Relaxed structures: Pm-3m VRh3(111) on Pbcn W2C(010)

2 cells of VRh3(111) on 2 of W2C(010), with [10-1] along [001]; the film is strained by +1.9% and −2.6% in the plane and +0.4% along its normal. The learned potential PET-MAD placed the film on the substrate, for up to three pairs of terminations. DFT then relaxed up to 6 Å on each side of the interface, with the rest of the substrate held and the rest of the film rigid, and the same atoms of each slab alone.

The interface (16 C, 36 Rh, 12 V and 32 W atoms), relaxed in r2SCAN+rVV10:
96
Lattice="0 5.1941 0 -9.4096 0 0 0 0 38.4" pbc="T T F"
C -7.062 3.896 7.37
C -2.357 3.896 7.37
W -6.066 0.396 7.657
W -1.361 0.396 7.657
W -8.04 2.192 7.66
W -3.335 2.192 7.66
C -4.706 1.294 8.997
C -0.001 1.294 8.997
W -5.897 3.009 9.005
W -1.192 3.009 9.005
W -8.216 4.775 9.006
W -3.511 4.775 9.006
W -5.91 0.425 10.527
W -1.205 0.425 10.527
W -8.207 2.167 10.524
W -3.502 2.167 10.524
C -4.705 3.893 10.513
C 0 3.893 10.513
W -5.844 3.02 12.038
W -1.139 3.02 12.038
W -8.271 4.77 12.04
W -3.566 4.77 12.04
C -7.057 1.299 12.064
C -2.352 1.299 12.064
C -7.058 3.897 13.529
C -2.357 3.897 13.526
W -5.865 0.422 13.557
W -1.16 0.422 13.556
W -8.253 2.178 13.56
W -3.544 2.169 13.567
C -4.71 1.3 15.075
C -0.003 1.303 15.072
W -5.91 3.026 15.087
W -1.205 3.017 15.07
W -8.215 4.773 15.082
W -3.507 4.774 15.076
W -1.209 0.409 16.541
W -5.885 0.423 16.575
W -8.242 2.194 16.569
W -3.526 2.175 16.579
C -4.71 3.894 16.619
C -0.006 3.914 16.621
W -1.289 2.979 18.031
W -3.401 4.761 18.037
C -7.068 1.314 18.099
C -2.339 1.277 18.145
W -6.031 3.054 18.058
W -8.107 4.77 18.059
Rh -6.976 1.286 20.148
Rh -4.553 2.571 20.145
Rh -9.253 2.682 20.072
V -2.319 1.273 20.202
Rh -2.269 3.936 20.243
Rh -4.694 5.16 20.184
Rh -9.386 0.103 20.251
V -6.979 3.91 20.448
V -8.542 1.302 22.298
V -3.875 3.88 22.28
Rh -6.218 0.024 22.422
Rh -3.836 1.276 22.377
Rh -6.165 2.6 22.366
Rh -1.454 2.57 22.355
Rh -8.567 3.91 22.389
Rh -1.506 5.173 22.431
Rh -7.725 2.596 24.547
Rh -3.017 2.603 24.542
Rh -7.743 0.001 24.577
Rh -3.038 0.008 24.576
V -5.366 1.299 24.645
Rh -0.674 1.302 24.561
Rh -5.378 3.898 24.562
V -0.687 3.882 24.625
Rh -4.576 0.002 26.732
Rh -6.922 1.298 26.74
V -2.213 1.299 26.672
Rh -9.281 2.599 26.732
Rh -4.575 2.596 26.733
V -6.918 3.897 26.672
Rh -2.217 3.896 26.74
Rh -9.28 5.193 26.733
Rh -1.411 0.003 28.906
Rh -3.752 1.299 28.892
Rh -6.116 2.6 28.906
Rh -1.408 2.589 28.902
Rh -8.457 3.896 28.892
Rh -6.113 5.186 28.902
V -8.466 1.3 29.038
V -3.761 3.897 29.038
V -5.296 1.295 30.902
V -0.591 3.892 30.902
Rh -7.659 0.018 31.059
Rh -0.559 1.296 31.065
Rh -7.665 2.585 31.064
Rh -2.955 2.615 31.059
Rh -5.264 3.893 31.065
Rh -2.96 5.182 31.064

The strained slab of Pm-3m VRh3(111) alone (36 Rh and 12 V atoms), relaxed in r2SCAN+rVV10:
48
Lattice="0 5.1941 0 -9.4096 0 0 0 0 24" pbc="T T F"
Rh -9.364 0.029 6.591
Rh -4.659 0.003 6.591
Rh -7.061 1.315 6.574
Rh -9.364 2.6 6.591
Rh -4.659 2.626 6.591
Rh -2.356 3.911 6.574
V -2.318 1.314 6.748
V -7.022 3.911 6.749
V -8.569 1.315 8.575
V -3.864 3.912 8.576
Rh -6.219 0.017 8.744
Rh -1.514 0.015 8.744
Rh -6.219 2.612 8.744
Rh -1.514 2.614 8.744
Rh -3.862 1.314 8.754
Rh -8.566 3.911 8.754
Rh -7.755 0.018 10.915
Rh -3.05 0.013 10.915
Rh -0.695 1.314 10.906
Rh -7.755 2.611 10.915
Rh -3.05 2.615 10.915
Rh -5.399 3.911 10.906
V -5.4 1.315 10.988
V -0.695 3.912 10.987
V -2.236 1.315 13.023
V -6.941 3.912 13.023
Rh -9.304 0.014 13.084
Rh -4.599 0.017 13.083
Rh -6.945 1.314 13.091
Rh -9.304 2.614 13.083
Rh -4.599 2.611 13.084
Rh -2.24 3.911 13.091
Rh -3.775 1.314 15.244
Rh -8.48 3.911 15.244
Rh -6.136 0.007 15.254
Rh -1.435 0.019 15.257
Rh -6.14 2.616 15.257
Rh -1.432 2.604 15.254
V -8.489 1.316 15.39
V -3.784 3.913 15.39
V -5.319 1.311 17.253
V -0.614 3.908 17.253
Rh -7.683 0.034 17.411
Rh -2.984 0.003 17.415
Rh -0.583 1.312 17.417
Rh -7.688 2.6 17.415
Rh -2.978 2.631 17.411
Rh -5.287 3.909 17.417

The interface (16 C, 36 Rh, 12 V and 32 W atoms), relaxed in r2SCAN+rVV10:
96
Lattice="0 5.1941 0 -9.4096 0 0 0 0 38.4" pbc="T T F"
C -7.061 1.294 7.449
C -2.356 1.294 7.449
W -5.804 2.858 7.79
W -1.1 2.858 7.79
W -8.311 4.918 7.792
W -3.607 4.918 7.792
W -5.789 0.4 9.012
W -1.085 0.4 9.012
W -8.322 2.187 9.013
W -3.617 2.187 9.013
C -7.056 3.89 9.021
C -2.351 3.89 9.021
C -4.705 1.295 10.603
C 0 1.295 10.603
W -5.922 3.035 10.608
W -1.218 3.035 10.608
W -8.194 4.747 10.605
W -3.489 4.747 10.605
W -5.921 0.425 12.083
W -1.216 0.425 12.083
W -8.195 2.166 12.083
W -3.49 2.166 12.083
C -4.705 3.893 12.079
C 0 3.893 12.079
C -7.054 1.299 13.632
C -2.352 1.299 13.634
W -5.835 3.03 13.64
W -1.133 3.031 13.641
W -8.275 4.763 13.641
W -3.569 4.761 13.638
W -5.822 0.429 15.081
W -1.113 0.429 15.073
W -8.284 2.17 15.08
W -3.591 2.176 15.074
C -7.056 3.9 15.136
C -2.354 3.9 15.134
C -0.003 1.301 16.649
C -4.697 1.307 16.659
W -5.926 3.057 16.709
W -1.219 3.054 16.702
W -8.182 4.745 16.712
W -3.475 4.751 16.713
W -5.983 0.387 17.97
W -1.255 0.372 17.986
W -8.123 2.21 17.963
W -3.431 2.239 17.993
C -0.046 3.887 18.347
C -4.668 3.909 18.357
Rh -6.955 3.918 20.023
Rh -4.608 0.02 20.114
Rh -2.297 3.899 20.095
V -9.285 0.004 20.198
Rh -6.994 1.335 20.172
Rh -2.26 1.333 20.201
Rh -9.351 2.679 20.151
V -4.66 2.658 20.25
V -6.154 0.004 22.274
Rh -1.46 0.011 22.328
Rh -8.561 1.348 22.335
Rh -3.826 1.301 22.329
Rh -6.183 2.618 22.323
V -1.497 2.62 22.27
Rh -8.476 3.94 22.293
Rh -3.795 3.904 22.32
Rh -7.703 0.029 24.49
Rh -5.359 1.324 24.489
Rh -0.654 1.317 24.503
Rh -2.994 2.622 24.488
Rh -5.35 3.924 24.489
Rh -0.625 3.913 24.49
V -2.997 0.019 24.568
V -7.706 2.624 24.551
V -9.242 0.024 26.607
V -4.537 2.621 26.607
Rh -4.542 0.023 26.674
Rh -6.901 1.323 26.667
Rh -2.195 1.321 26.668
Rh -9.246 2.62 26.674
Rh -6.9 3.918 26.668
Rh -2.196 3.92 26.667
Rh -1.372 0.023 28.827
Rh -8.438 1.314 28.837
Rh -3.736 1.325 28.841
Rh -6.077 2.62 28.827
Rh -8.441 3.922 28.841
Rh -3.733 3.911 28.837
V -6.086 0.025 28.973
V -1.381 2.622 28.973
V -2.916 0.02 30.837
V -7.62 2.617 30.837
Rh -7.589 0.021 31
Rh -5.285 1.31 30.998
Rh -0.574 1.34 30.994
Rh -2.884 2.618 31
Rh -5.279 3.937 30.994
Rh -0.58 3.907 30.998
